Relaxed structures: Pd(111) on SiO2(101) (α-cristobalite structure)

The metal film is strained to fit the substrate, and the learned potential PET-MAD placed it. DFT then relaxed the substrate's upper half and the film's two nearest planes, with the rest of the film rigid.

The substrate's slab alone (32 O and 16 Si atoms), relaxed in r2SCAN+rVV10:
48
Lattice="0 4.8969 0 -8.3358 0 0 0 0 34.3145" pbc="T T F"
O -5.527 2.805 5.5
O -7.74 1.498 6.55
Si -6.161 1.785 6.639
O -5.401 0.38 6.678
Si -4.929 3.761 6.72
O -3.333 3.756 6.838
O -0.844 4.324 7.425
Si -0.417 0.959 7.697
O -1.748 1.863 7.692
Si -2.122 3.423 7.845
O -5.673 2.808 7.857
O -7.99 1.087 9.103
O -2.543 3.732 9.364
O -5.753 1.016 10.438
Si -7.338 0.741 10.53
Si -2.906 3.867 10.928
O -7.6 4.087 10.88
O -3.277 0.513 11.217
O -4.184 2.959 11.312
Si -4.594 1.409 11.488
O -8.035 1.65 11.67
O -1.648 3.438 11.833
Si -0.061 3.191 11.965
O -5.173 1.172 12.991
O -7.939 3.59 13.455
Si -4.582 1.208 14.498
O -3.082 1.696 14.479
O -0.811 0.801 14.551
Si -0.271 4.218 14.788
O -4.769 4.62 15.166
O -5.577 2.137 15.43
O -1.496 3.364 15.371
Si -1.739 1.746 15.549
Si -5.837 3.651 15.826
O -7.341 4.175 15.852
O -0.379 1.657 16.75
O -2.792 1.276 16.814
O -5.606 3.7 17.572
Si -0.121 1.752 18.284
Si -2.825 0.962 18.366
O -7.16 0.839 18.736
O -3.198 4.303 18.684
O -8.049 3.25 18.808
Si -6.785 4.199 18.791
Si -4.467 3.367 18.853
O -4.061 1.84 19.008
O -1.44 1.298 19.134
O -5.622 3.855 19.895

The strained film alone (24 Pd atoms), relaxed in r2SCAN+rVV10:
24
Lattice="0 4.8969 0 -8.3358 0 0 0 0 34.3145" pbc="T T F"
Pd -8.177 1.711 21.952
Pd -5.399 1.711 21.952
Pd -2.62 1.711 21.952
Pd -6.788 4.159 21.952
Pd -4.009 4.159 21.952
Pd -1.231 4.159 21.952
Pd -6.787 0.845 24.163
Pd -4.009 0.845 24.163
Pd -1.23 0.845 24.163
Pd -8.177 3.293 24.163
Pd -5.398 3.293 24.163
Pd -2.619 3.293 24.163
Pd -6.787 2.435 26.343
Pd -4.008 2.435 26.343
Pd -1.23 2.435 26.343
Pd -8.176 4.883 26.343
Pd -5.397 4.883 26.343
Pd -2.619 4.883 26.343
Pd -8.176 1.619 28.59
Pd -5.397 1.619 28.59
Pd -2.619 1.619 28.59
Pd -6.787 4.067 28.59
Pd -4.008 4.067 28.59
Pd -1.229 4.067 28.59
